Relaxed point defects in YOF (P4/nmm)

Each is one defect in a periodic cell, named by the atoms that it adds and removes. Nearby atoms may have rearranged, and its site needn't be the most stable one. Unless it was free, the lattice is the bulk crystal's, which may come from another functional.

V in place of one Y atom (F20O20VY19, atomic moments summing to 1.8 μB), loosely relaxed in r2SCAN:
60
Lattice="3.8333 7.6667 -5.4504 3.8333 7.6667 5.4504 7.6667 -3.8333 -5.4504" pbc="T T T"
F 10.33 4.793 -8.081
F 12.455 6.91 -8.085
Y 10.545 2.904 -6.609
Y 6.751 6.679 -6.639
Y 10.573 6.705 -6.608
O 6.73 0.936 -5.456
O 6.686 4.813 -5.457
O 8.618 6.724 -5.46
O 8.618 -1.019 -5.449
O 8.619 2.885 -5.441
O 10.55 4.809 -5.421
O 12.477 6.701 -5.421
O 4.797 6.768 -5.448
O 10.554 8.632 -5.44
Y 8.626 0.947 -4.277
Y 4.787 0.956 -4.295
Y 4.79 4.802 -4.276
Y 8.629 4.793 -4.296
Y 8.613 8.62 -4.278
Y 12.464 8.623 -4.297
F 4.75 -0.888 -2.737
F 2.876 1.024 -2.707
F 6.635 1.013 -2.731
F 8.641 2.802 -2.716
F 4.778 2.945 -2.716
F 2.811 4.746 -2.735
F 6.782 4.735 -2.731
F 10.54 4.725 -2.707
F 8.666 6.638 -2.738
F 12.39 6.716 -2.706
F 10.462 8.612 -2.716
F 12.405 10.46 -2.729
F 8.677 10.62 -2.728
F 10.62 12.468 -2.716
F 4.793 6.505 -2.634
F 6.916 8.621 -2.632
Y 10.52 2.839 -1.183
Y 2.897 2.91 -1.184
Y 6.675 6.71 -1.158
Y 10.497 6.736 -1.189
Y 6.704 10.51 -1.159
Y 6.708 2.874 -1.149
Y 10.541 10.54 -1.149
O 2.815 0.948 0.003
O 4.767 2.848 -0.005
O 8.649 2.9 -0.005
O 2.855 4.779 -0.008
O 6.695 4.783 0.01
O 10.601 4.8 0.002
O 4.772 6.714 0.03
O 8.631 6.691 -0.01
O 6.7 8.606 0.029
O 8.63 10.53 0.009
O 6.728 12.469 -0.008
V 0.958 0.959 0.511
Y 4.786 4.792 1.154
Y 8.636 4.795 1.172
Y 4.792 8.625 1.181
F 2.939 4.833 2.716
F 4.858 6.7 2.744

V in place of one Y atom (F20O20VY19, charge -2, atomic moments summing to 3.3 μB), loosely relaxed in r2SCAN:
60
Lattice="3.8333 7.6667 -5.4504 3.8333 7.6667 5.4504 7.6667 -3.8333 -5.4504" pbc="T T T"
F 10.271 4.775 -8.041
F 12.443 6.973 -8.042
Y 10.571 2.891 -6.606
Y 6.714 6.701 -6.592
Y 10.558 6.678 -6.608
O 8.633 -0.85 -5.47
O 8.644 2.875 -5.455
O 4.783 6.601 -5.465
O 6.817 8.617 -5.468
O 10.541 8.605 -5.456
O 6.699 0.982 -5.427
O 6.717 4.768 -5.429
O 10.57 4.783 -5.417
O 8.649 6.67 -5.434
O 12.449 6.679 -5.416
O 12.435 10.533 -5.426
Y 8.638 0.946 -4.285
Y 4.777 0.98 -4.288
Y 4.777 4.802 -4.284
Y 8.638 4.771 -4.288
Y 8.614 8.611 -4.284
Y 12.438 8.61 -4.289
F 2.915 1.05 -2.756
F 10.5 4.695 -2.757
F 12.363 6.75 -2.756
F 4.748 -0.876 -2.72
F 6.611 1.027 -2.72
F 8.634 2.794 -2.702
F 4.785 2.951 -2.705
F 2.795 4.742 -2.723
F 6.806 4.72 -2.721
F 8.668 6.624 -2.72
F 10.461 8.615 -2.703
F 12.389 10.436 -2.717
F 8.697 10.64 -2.722
F 10.624 12.464 -2.704
F 4.804 6.438 -2.587
F 6.977 8.638 -2.59
Y 6.69 6.739 -1.156
Y 6.677 10.525 -1.157
Y 2.882 2.882 -1.143
Y 6.709 2.874 -1.139
Y 10.535 2.868 -1.142
Y 10.533 6.718 -1.142
Y 10.542 10.541 -1.138
O 4.815 2.883 0.022
O 2.913 4.816 0.015
O 6.708 4.811 -0.007
O 10.433 4.801 -0.02
O 4.8 6.737 0.036
O 8.599 6.747 0.016
O 6.679 8.634 0.034
O 8.604 10.541 -0.008
O 6.67 12.433 0.014
V 0.958 0.959 0.053
Y 4.811 4.805 1.161
Y 8.636 4.807 1.165
Y 4.791 8.625 1.22
F 2.955 4.831 2.728
F 4.883 6.662 2.698

V in place of one Y atom (F20O20VY19, charge -4, atomic moments summing to 3.2 μB), loosely relaxed in r2SCAN:
60
Lattice="3.8333 7.6667 -5.4504 3.8333 7.6667 5.4504 7.6667 -3.8333 -5.4504" pbc="T T T"
F 10.021 4.766 -7.953
F 12.433 7.226 -7.954
Y 10.652 2.966 -6.599
Y 10.634 6.596 -6.599
Y 6.645 6.78 -6.592
O 6.738 0.978 -5.479
O 8.65 2.913 -5.51
O 6.678 4.77 -5.478
O 8.652 6.671 -5.502
O 10.579 8.598 -5.512
O 8.639 -0.862 -5.341
O 10.558 4.79 -5.304
O 4.777 6.609 -5.342
O 12.458 6.689 -5.305
O 6.806 8.609 -5.342
Y 4.826 0.955 -4.323
Y 8.667 1.009 -4.318
Y 4.748 4.74 -4.317
Y 8.589 4.793 -4.322
Y 8.676 8.581 -4.317
Y 12.462 8.657 -4.324
F 4.721 -0.854 -2.783
F 6.57 1.073 -2.768
F 2.772 4.717 -2.788
F 6.847 4.678 -2.765
F 8.696 6.603 -2.784
F 12.346 10.399 -2.765
F 8.735 10.685 -2.763
F 3.045 1.075 -2.733
F 8.621 2.774 -2.738
F 4.795 2.977 -2.737
F 10.372 4.674 -2.733
F 12.34 6.878 -2.733
F 10.437 8.629 -2.739
F 10.647 12.453 -2.737
F 4.815 6.189 -2.504
F 7.227 8.648 -2.504
Y 6.708 2.874 -1.187
Y 10.541 10.541 -1.185
Y 2.8 2.811 -1.142
Y 10.615 2.937 -1.143
Y 10.604 6.634 -1.142
Y 6.615 6.817 -1.149
Y 6.597 10.449 -1.148
O 2.911 4.818 -0.053
O 6.669 4.816 -0.06
O 8.597 6.744 -0.051
O 8.598 10.502 -0.059
O 6.671 12.43 -0.053
O 4.812 2.844 -0.027
O 8.603 2.904 -0.028
O 10.444 4.805 0.108
O 4.791 6.726 0.145
O 6.691 8.624 0.145
V 0.959 0.957 0.166
Y 4.786 4.758 1.127
Y 8.573 4.833 1.133
Y 4.791 8.624 1.322
F 2.976 4.865 2.662
F 4.91 6.537 2.717

V in place of one Y atom (F20O20VY19, charge -3, atomic moments summing to 2.7 μB), loosely relaxed in r2SCAN:
60
Lattice="3.8333 7.6667 -5.4504 3.8333 7.6667 5.4504 7.6667 -3.8333 -5.4504" pbc="T T T"
F 10.269 4.763 -8.006
F 12.432 6.979 -8.005
Y 10.585 2.895 -6.59
Y 10.562 6.663 -6.59
Y 6.649 6.763 -6.608
O 6.724 0.975 -5.457
O 8.64 2.89 -5.472
O 6.692 4.774 -5.456
O 8.639 6.683 -5.462
O 10.557 8.607 -5.474
O 8.634 -0.865 -5.388
O 10.578 4.788 -5.382
O 4.779 6.612 -5.389
O 12.455 6.67 -5.381
O 6.802 8.612 -5.388
Y 4.81 0.957 -4.318
Y 8.642 0.958 -4.284
Y 4.775 4.791 -4.282
Y 8.605 4.792 -4.318
Y 8.625 8.608 -4.283
Y 12.457 8.643 -4.317
F 3.061 1.049 -2.771
F 10.358 4.699 -2.774
F 12.367 6.894 -2.771
F 4.766 -0.907 -2.743
F 6.605 1.012 -2.736
F 8.597 2.781 -2.721
F 4.821 2.968 -2.722
F 6.814 4.739 -2.734
F 2.824 4.762 -2.744
F 8.653 6.656 -2.744
F 10.446 8.653 -2.722
F 12.406 10.432 -2.734
F 8.677 10.648 -2.734
F 10.638 12.428 -2.721
F 4.817 6.437 -2.555
F 6.981 8.649 -2.554
Y 2.817 2.816 -1.157
Y 6.707 2.875 -1.158
Y 10.598 2.933 -1.16
Y 10.599 6.651 -1.158
Y 10.541 10.542 -1.159
Y 6.686 6.752 -1.139
Y 6.664 10.519 -1.14
O 4.808 2.858 -0.007
O 8.608 2.89 -0.006
O 2.899 4.807 -0.012
O 6.693 4.807 -0.022
O 8.609 6.733 -0.012
O 8.608 10.526 -0.022
O 6.682 12.443 -0.011
V 0.958 0.957 0.08
O 10.446 4.801 0.061
O 4.793 6.744 0.069
O 6.67 8.628 0.07
Y 4.79 4.771 1.132
Y 8.625 4.809 1.167
Y 4.79 8.623 1.323
F 2.926 4.819 2.706
F 4.885 6.522 2.677

V in place of one Y atom (F20O20VY19, charge -1, atomic moments summing to 2.6 μB), loosely relaxed in r2SCAN:
60
Lattice="3.8333 7.6667 -5.4504 3.8333 7.6667 5.4504 7.6667 -3.8333 -5.4504" pbc="T T T"
F 10.334 4.793 -8.091
F 12.455 6.954 -8.056
Y 10.562 2.894 -6.613
Y 6.72 6.671 -6.608
Y 10.557 6.696 -6.611
O 8.63 -0.872 -5.462
O 8.637 2.879 -5.459
O 4.784 6.633 -5.477
O 6.701 0.974 -5.441
O 6.711 4.777 -5.439
O 10.557 4.794 -5.432
O 8.625 6.7 -5.448
O 12.452 6.69 -5.419
O 10.536 8.62 -5.45
Y 4.778 0.97 -4.292
Y 8.634 0.959 -4.284
Y 4.781 4.8 -4.288
Y 8.638 4.779 -4.294
Y 8.594 8.615 -4.299
Y 12.443 8.616 -4.293
F 4.745 -0.885 -2.73
F 2.869 1.039 -2.734
F 6.627 1.019 -2.726
F 8.637 2.817 -2.712
F 4.779 2.935 -2.707
F 2.791 4.738 -2.727
F 6.793 4.733 -2.725
F 10.549 4.707 -2.734
F 8.676 6.633 -2.73
F 12.376 6.711 -2.724
F 10.467 8.615 -2.718
F 12.408 10.462 -2.732
F 8.676 10.619 -2.729
F 10.619 12.464 -2.717
F 4.795 6.458 -2.607
F 6.918 8.623 -2.637
Y 10.535 2.836 -1.158
Y 2.873 2.906 -1.155
Y 6.693 6.716 -1.16
Y 10.536 6.737 -1.153
Y 6.689 10.522 -1.158
Y 6.706 2.873 -1.147
Y 10.54 10.542 -1.149
O 2.849 0.946 -0.043
O 4.781 2.863 0.006
O 8.628 2.881 0.004
O 2.903 4.812 0.004
O 6.709 4.792 0.001
O 10.563 4.791 -0.043
O 4.798 6.725 0.027
O 8.628 6.712 0.002
O 6.695 8.619 0.018
O 8.611 10.536 -0.005
O 6.682 12.439 0.006
V 0.954 0.975 0.558
Y 4.805 4.799 1.158
Y 8.653 4.794 1.151
Y 4.792 8.623 1.184
F 2.956 4.843 2.723
F 4.876 6.7 2.717

V in place of one Y atom (F20O20VY19, charge +1, atomic moments summing to 0.9 μB), loosely relaxed in r2SCAN:
60
Lattice="3.8333 7.6667 -5.4504 3.8333 7.6667 5.4504 7.6667 -3.8333 -5.4504" pbc="T T T"
F 10.334 4.79 -8.091
F 12.456 6.907 -8.094
Y 6.763 6.674 -6.668
Y 10.53 2.92 -6.606
Y 10.586 6.718 -6.606
O 6.756 0.909 -5.464
O 6.659 4.839 -5.465
O 8.6 6.766 -5.468
O 8.622 -1.112 -5.442
O 8.606 2.904 -5.425
O 10.541 4.83 -5.415
O 12.497 6.707 -5.417
O 4.794 6.861 -5.441
O 10.571 8.642 -5.425
Y 4.804 0.928 -4.303
Y 8.619 0.972 -4.259
Y 4.797 4.777 -4.259
Y 8.612 4.821 -4.303
Y 8.639 8.63 -4.259
Y 12.489 8.636 -4.303
F 4.744 -0.897 -2.743
F 2.882 1.017 -2.689
F 6.629 1.017 -2.729
F 8.642 2.79 -2.717
F 4.775 2.958 -2.717
F 2.819 4.742 -2.743
F 6.787 4.732 -2.729
F 10.533 4.731 -2.688
F 8.672 6.647 -2.743
F 12.397 6.722 -2.69
F 10.452 8.608 -2.715
F 12.399 10.455 -2.728
F 8.684 10.625 -2.728
F 10.631 12.473 -2.715
F 4.792 6.509 -2.643
F 6.912 8.625 -2.642
Y 10.509 2.82 -1.218
Y 2.907 2.929 -1.218
Y 6.662 6.697 -1.155
Y 10.486 6.74 -1.217
Y 6.719 10.496 -1.156
Y 6.708 2.874 -1.145
Y 10.541 10.54 -1.146
O 2.722 0.96 0.01
O 4.742 2.825 -0.015
O 8.673 2.923 -0.015
O 2.817 4.767 -0.018
O 6.677 4.772 0.024
O 10.694 4.789 0.011
O 8.649 6.649 -0.018
O 4.752 6.708 0.034
O 6.708 8.585 0.034
O 8.643 10.511 0.025
O 6.766 12.482 -0.018
V 0.959 0.958 0.53
Y 4.76 4.778 1.148
Y 8.609 4.785 1.191
Y 4.792 8.625 1.178
F 2.931 4.838 2.707
F 4.852 6.693 2.761

C in place of one O atom (CF20O19Y20), loosely relaxed in r2SCAN:
60
Lattice="3.8333 7.6667 -5.4504 3.8333 7.6667 5.4504 7.6667 -3.8333 -5.4504" pbc="T T T"
F 10.579 4.746 -8.166
F 8.625 2.896 -8.124
F 12.382 6.784 -8.145
Y 6.522 6.586 -6.787
Y 10.482 2.92 -6.608
Y 10.507 6.82 -6.624
Y 6.747 2.841 -6.543
O 6.713 4.783 -5.475
O 10.365 4.966 -5.453
O 4.703 6.623 -5.533
O 12.427 6.721 -5.468
O 8.252 7.096 -5.451
O 8.761 -1.084 -5.43
O 6.774 0.908 -5.395
O 8.638 2.889 -5.371
C 7.056 8.278 -5.434
O 10.562 8.636 -5.388
O 12.441 10.553 -5.406
Y 4.796 0.945 -4.279
Y 8.697 0.899 -4.3
Y 4.765 4.783 -4.298
Y 8.532 4.849 -4.261
Y 4.914 8.483 -4.312
Y 12.488 8.621 -4.257
Y 8.757 8.819 -4.096
F 2.898 4.865 -2.758
F 4.879 6.686 -2.773
F 10.536 12.383 -2.802
F 4.804 -1.01 -2.719
F 6.65 1.013 -2.673
F 4.772 2.878 -2.692
F 8.601 2.914 -2.695
F 6.702 4.778 -2.736
F 10.543 4.792 -2.726
F 8.673 6.726 -2.724
F 12.458 6.721 -2.731
F 6.691 8.714 -2.604
F 10.632 8.652 -2.621
F 8.625 10.623 -2.639
Y 10.472 2.872 -1.161
Y 6.719 6.771 -1.159
Y 3.001 2.73 -1.129
Y 6.723 2.914 -1.124
Y 10.618 6.665 -1.11
Y 6.697 10.542 -1.13
O 4.731 6.808 -0.054
O 2.885 4.796 -0.044
O 10.557 4.774 0.005
O 6.721 4.877 -0.026
O 8.656 6.732 -0.008
O 6.703 8.642 0.03
O 8.646 10.517 0.035
O 6.678 12.436 0.001
O 4.873 2.966 0.074
Y 4.78 4.878 1.104
Y 4.738 8.69 1.13
Y 8.653 4.816 1.153
F 4.708 6.7 2.646
F 6.631 8.604 2.621
F 2.852 4.8 2.712

C in place of one O atom (CF20O19Y20, charge +2, atomic moments summing to 1.4 μB), loosely relaxed in r2SCAN:
60
Lattice="3.8333 7.6667 -5.4504 3.8333 7.6667 5.4504 7.6667 -3.8333 -5.4504" pbc="T T T"
F 10.606 4.76 -8.175
F 12.418 6.684 -8.193
F 8.645 2.912 -8.138
Y 6.49 6.484 -6.909
Y 10.637 6.773 -6.695
Y 10.485 2.938 -6.62
Y 6.779 2.837 -6.526
O 8.718 -1.073 -5.463
O 6.813 4.834 -5.498
O 10.343 4.997 -5.453
O 4.788 6.681 -5.543
O 12.482 6.717 -5.506
O 7.952 7.439 -5.501
C 6.976 8.359 -5.455
O 6.757 0.892 -5.413
O 8.658 2.848 -5.359
O 10.521 8.552 -5.373
O 12.414 10.516 -5.437
Y 4.805 0.934 -4.286
Y 8.675 0.877 -4.296
Y 4.825 4.807 -4.301
Y 4.756 8.553 -4.285
Y 12.512 8.611 -4.288
Y 8.592 4.689 -4.174
Y 8.854 8.84 -3.994
F 2.918 4.827 -2.753
F 4.875 6.711 -2.784
F 8.732 6.723 -2.848
F 12.476 6.728 -2.754
F 10.511 12.385 -2.828
F 4.795 -1.049 -2.653
F 6.709 0.97 -2.692
F 4.766 2.83 -2.686
F 8.618 2.877 -2.694
F 6.706 4.749 -2.746
F 10.565 4.753 -2.718
F 6.799 8.687 -2.688
F 10.651 8.682 -2.631
F 8.691 10.629 -2.628
Y 10.486 2.849 -1.161
Y 2.911 2.905 -1.214
Y 6.694 6.753 -1.163
Y 6.675 2.856 -1.134
Y 10.58 6.654 -1.133
Y 6.765 10.543 -1.131
O 2.868 4.794 -0.081
O 6.667 4.824 -0.051
O 4.722 6.809 -0.054
O 10.53 4.755 0.015
O 8.63 6.7 -0.03
O 6.721 8.638 0.028
O 6.734 12.455 0.006
O 4.787 2.868 0.069
O 8.693 10.537 0.052
Y 4.742 4.845 1.073
Y 8.598 4.782 1.123
Y 4.753 8.69 1.124
F 4.678 6.625 2.634
F 2.838 4.733 2.699
F 6.615 8.53 2.701

C in place of one O atom (CF20O19Y20, charge +4), relaxed in r2SCAN:
60
Lattice="3.8333 7.6667 -5.4504 3.8333 7.6667 5.4504 7.6667 -3.8333 -5.4504" pbc="T T T"
F 12.248 6.782 -8.232
F 10.241 4.723 -8
Y 6.895 6.579 -6.904
Y 10.444 2.879 -6.491
Y 10.539 6.832 -6.51
O 6.651 4.869 -5.564
O 12.569 6.799 -5.466
O 8.522 6.874 -5.479
O 6.9 0.724 -5.438
O 10.524 4.9 -5.408
O 5.418 7.481 -5.365
O 8.561 2.945 -5.349
O 10.583 8.667 -5.324
Y 4.915 4.665 -4.261
Y 8.581 4.911 -4.307
Y 12.568 8.678 -4.289
Y 8.721 8.658 -4.177
Y 8.611 1.116 -4.149
Y 4.394 8.624 -3.712
F 6.607 8.717 -2.937
F 4.887 -0.962 -2.802
F 2.947 4.794 -2.777
F 6.734 4.83 -2.759
F 10.606 12.38 -2.781
F 6.671 1.038 -2.682
F 4.873 2.928 -2.748
F 8.639 2.929 -2.688
F 10.558 4.793 -2.706
F 4.698 6.662 -2.724
F 8.613 6.726 -2.738
F 10.46 8.593 -2.656
F 12.439 10.41 -2.682
F 8.642 10.578 -2.709
F 12.468 6.745 -2.618
Y 3.025 2.999 -1.409
Y 10.474 2.944 -1.233
Y 6.639 6.646 -1.154
Y 10.447 6.622 -1.239
Y 10.588 10.477 -1.171
Y 6.689 2.845 -1.134
Y 6.816 10.581 -1.146
C 2.12 0.936 -0.341
O 8.59 6.62 -0.075
O 6.718 8.604 -0.144
O 1.523 2.045 0.029
O 4.672 2.762 -0.018
O 8.646 2.878 -0.036
O 2.713 4.701 -0.025
O 6.603 4.739 -0.005
O 8.718 10.457 0.026
O 6.967 12.65 -0.018
O 10.595 4.773 0.123
O 4.708 6.691 0.062
Y 8.537 4.744 1.121
Y 8.659 8.517 1.076
Y 4.831 8.671 1.106
Y 4.701 4.738 1.151
F 6.804 8.625 2.528
F 2.813 4.785 2.737
F 4.813 6.629 2.885

C in place of one O atom (CF20O19Y20, charge +1, atomic moments summing to 0.7 μB), loosely relaxed in r2SCAN:
60
Lattice="3.8333 7.6667 -5.4504 3.8333 7.6667 5.4504 7.6667 -3.8333 -5.4504" pbc="T T T"
F 10.618 4.74 -8.182
F 12.415 6.705 -8.179
F 8.636 2.908 -8.135
Y 6.491 6.556 -6.834
Y 10.6 6.783 -6.685
Y 10.487 2.917 -6.624
Y 6.763 2.845 -6.547
O 8.715 -1.062 -5.456
O 6.776 4.808 -5.475
O 10.341 4.986 -5.461
O 4.732 6.625 -5.517
O 12.456 6.707 -5.496
O 8.039 7.352 -5.508
O 6.757 0.905 -5.419
O 8.653 2.853 -5.372
C 6.992 8.332 -5.448
O 10.541 8.578 -5.399
O 12.427 10.527 -5.423
Y 4.799 0.934 -4.288
Y 8.674 0.881 -4.306
Y 4.792 4.779 -4.29
Y 4.827 8.526 -4.324
Y 12.486 8.606 -4.276
Y 8.571 4.722 -4.203
Y 8.774 8.836 -4.069
F 4.893 6.698 -2.781
F 8.692 6.7 -2.808
F 10.524 12.396 -2.816
F 4.835 -1.04 -2.696
F 6.716 0.988 -2.702
F 4.761 2.831 -2.696
F 8.617 2.903 -2.703
F 6.696 4.738 -2.737
F 2.911 4.843 -2.739
F 10.556 4.767 -2.73
F 12.482 6.712 -2.748
F 6.772 8.675 -2.637
F 10.634 8.663 -2.639
F 8.651 10.643 -2.648
Y 2.942 2.827 -1.154
Y 10.479 2.842 -1.154
Y 6.708 6.758 -1.169
Y 6.704 2.88 -1.135
Y 10.588 6.664 -1.137
Y 6.736 10.536 -1.137
O 2.88 4.783 -0.056
O 4.724 6.804 -0.056
O 4.846 2.922 0.044
O 6.702 4.85 -0.04
O 10.547 4.762 -0.001
O 8.644 6.712 -0.029
O 6.712 8.635 0.024
O 8.671 10.525 0.032
O 6.698 12.428 0.012
Y 8.627 4.797 1.137
Y 4.773 4.856 1.087
Y 4.75 8.684 1.126
F 4.68 6.663 2.639
F 6.656 8.542 2.644
F 2.827 4.769 2.712

C in place of one O atom (CF20O19Y20, charge +3, atomic moments summing to 0.7 μB), loosely relaxed in r2SCAN:
60
Lattice="3.8333 7.6667 -5.4504 3.8333 7.6667 5.4504 7.6667 -3.8333 -5.4504" pbc="T T T"
F 12.367 6.684 -8.166
F 10.465 4.751 -8.144
Y 6.729 6.706 -6.672
Y 10.497 2.977 -6.591
Y 10.511 6.804 -6.586
O 6.731 4.787 -5.562
O 6.86 0.735 -5.453
O 8.616 2.861 -5.406
O 10.506 4.89 -5.448
O 4.916 6.802 -5.407
O 8.537 6.822 -5.417
O 12.45 6.787 -5.433
O 10.467 8.783 -5.44
Y 4.879 4.799 -4.372
Y 12.464 8.72 -4.376
Y 4.821 0.858 -4.308
Y 8.723 0.95 -4.284
Y 8.597 4.81 -4.327
Y 8.719 8.523 -4.069
Y 4.691 8.499 -4.035
F 2.818 4.982 -2.91
F 6.7 1.019 -2.752
F 8.688 2.826 -2.752
F 6.798 4.828 -2.776
F 10.537 12.582 -2.789
F 4.834 -0.938 -2.723
F 2.944 1.041 -2.672
F 10.558 4.764 -2.705
F 4.772 6.642 -2.657
F 8.691 6.648 -2.701
F 12.406 6.752 -2.652
F 10.551 8.573 -2.705
F 8.709 10.542 -2.709
F 12.357 10.564 -2.749
F 4.865 3.075 -2.619
F 6.727 8.513 -2.584
Y 2.876 3.191 -1.625
Y 6.874 2.878 -1.306
Y 10.432 6.602 -1.198
Y 10.649 2.929 -1.145
Y 6.6 6.67 -1.091
Y 6.736 10.514 -1.113
Y 10.575 10.468 -1.146
O 2.868 4.839 -0.178
O 8.693 2.937 -0.074
O 6.797 12.484 -0.073
O 6.501 4.604 -0.025
O 8.54 6.623 -0.024
O 10.611 4.856 0.084
O 4.728 6.738 0.077
O 6.692 8.614 0.069
O 8.697 10.456 0.057
C 2.823 1.715 0.24
O 1.644 2.522 0.16
O 3.993 2.512 0.203
Y 4.689 4.819 1.191
Y 8.557 4.764 1.174
Y 4.761 8.671 1.161
F 2.874 4.723 2.654
F 4.782 6.701 2.747

C in place of one O atom (CF48O47Y48, charge -2), relaxed in r2SCAN:
144
Lattice="0 -7.6667 -10.9007 7.6667 11.5 0 7.6667 -11.5 0" pbc="T T T"
O 10.541 -14.368 -10.873
O 6.672 -14.346 -10.894
O 2.874 -10.55 -10.858
O 8.64 -8.637 -10.897
O 12.441 -8.637 -10.897
C 2.874 -6.711 -10.891
O 8.639 -4.779 -10.885
O 12.443 -4.779 -10.884
O 10.541 -2.858 -10.888
O 6.744 -2.846 -10.895
Y 8.623 -14.394 -9.755
Y 8.632 -10.56 -9.764
Y 12.45 -10.56 -9.764
Y 1.007 -6.709 -9.779
Y 4.74 -6.709 -9.778
Y 8.615 -6.71 -9.759
Y 12.466 -6.71 -9.759
Y 4.793 -2.894 -9.755
Y 4.797 -10.524 -9.749
Y 8.627 -2.858 -9.746
Y 12.455 -2.858 -9.746
Y 8.618 0.975 -9.749
F 6.696 -14.372 -8.165
F 4.795 -12.462 -8.16
F 8.621 -12.46 -8.176
F 10.54 -10.565 -8.212
F 6.726 -10.55 -8.175
F 8.646 -8.65 -8.184
F 12.435 -8.651 -8.184
F 10.541 -6.705 -8.182
F 8.648 -4.766 -8.168
F 12.434 -4.765 -8.168
F 2.874 -2.879 -8.156
F 6.722 -2.87 -8.165
F 10.541 -2.851 -8.164
F 4.795 -0.959 -8.176
F 8.621 -0.962 -8.16
F 6.692 0.952 -8.175
F 4.811 -8.644 -8.144
F 6.808 -6.707 -8.128
F 14.272 -6.708 -8.129
F 0.939 -4.781 -8.145
F 4.811 -4.776 -8.145
F 10.54 0.955 -8.139
F 8.607 2.862 -8.144
F 2.881 -6.71 -8.001
Y 6.71 -12.459 -6.606
Y 2.874 -8.607 -6.59
Y 6.708 -8.617 -6.609
Y 10.541 -8.626 -6.633
Y 2.875 -4.812 -6.594
Y 6.706 -4.8 -6.603
Y 10.541 -4.79 -6.61
Y 14.376 -4.8 -6.603
Y 2.875 -0.973 -6.623
Y 6.706 -0.959 -6.606
Y 10.541 -0.947 -6.598
Y 6.707 2.883 -6.609
O 8.627 -12.464 -5.462
O 6.707 -10.541 -5.463
O 10.541 -10.545 -5.523
O 8.631 -8.622 -5.467
O 10.541 -6.711 -5.472
O 8.628 -4.793 -5.451
O 12.454 -4.793 -5.451
O 2.875 -2.875 -5.453
O 10.541 -2.873 -5.453
O 14.374 -2.876 -5.45
O 4.789 -0.965 -5.463
O 6.709 0.959 -5.463
O 4.784 2.878 -5.466
O 4.797 -8.619 -5.437
O 2.874 -6.709 -5.375
O 6.708 -6.709 -5.433
O 0.954 -4.797 -5.438
O 4.795 -4.797 -5.438
O 6.709 -2.876 -5.45
O 8.622 -0.958 -5.448
O 12.46 -0.958 -5.448
O 10.541 0.959 -5.434
O 8.618 2.881 -5.437
O 6.707 4.791 -5.433
Y 8.641 -10.541 -4.309
Y 4.796 -6.705 -4.271
Y 8.634 -6.715 -4.297
Y 12.448 -6.715 -4.297
Y 0.965 -2.873 -4.293
Y 4.784 -2.873 -4.292
Y 8.624 -2.88 -4.298
Y 12.458 -2.88 -4.298
Y 4.775 0.958 -4.309
Y 8.618 0.962 -4.294
Y 12.464 0.961 -4.295
Y 8.62 4.795 -4.271
F 2.875 0.965 -2.892
F 6.691 -10.543 -2.755
F 8.6 -8.617 -2.759
F 10.54 -6.631 -2.778
F 2.875 -2.958 -2.763
F 0.937 -0.967 -2.757
F 4.812 -0.967 -2.757
F 6.725 0.957 -2.754
F 4.816 2.884 -2.759
F 4.771 -8.619 -2.722
F 6.707 -6.707 -2.723
F 4.812 -4.799 -2.72
F 8.606 -4.784 -2.735
F 12.475 -4.785 -2.735
F 6.715 -2.876 -2.736
F 10.542 -2.889 -2.741
F 14.367 -2.876 -2.737
F 8.647 -0.966 -2.736
F 12.435 -0.965 -2.736
F 10.541 0.963 -2.722
F 8.644 2.881 -2.722
F 6.709 4.794 -2.723
F 10.541 4.806 -2.689
F 8.603 6.702 -2.72
Y 10.541 -4.83 -1.153
Y 6.708 -0.961 -1.15
Y 10.541 -0.965 -1.153
Y 14.375 -0.961 -1.151
Y 6.707 -8.623 -1.145
Y 2.874 -4.759 -1.134
Y 6.707 -4.793 -1.147
Y 2.875 -0.9 -1.121
Y 2.874 2.808 -1.125
Y 6.708 2.877 -1.145
Y 10.541 2.888 -1.136
Y 6.708 6.707 -1.148
O 8.538 -8.553 -0.006
O 4.787 -4.778 0.001
O 8.631 -4.81 -0.013
O 6.744 -2.906 -0.002
O 10.541 -2.892 -0.025
O 0.87 -1.033 -0.004
O 4.879 -1.032 -0.004
O 6.747 0.957 -0.033
O 10.541 0.958 -0.01
O 14.334 0.957 -0.033
O 4.876 2.946 -0.006
O 4.785 6.691 -0.013
O 8.628 6.722 0
O 6.671 8.595 -0.003
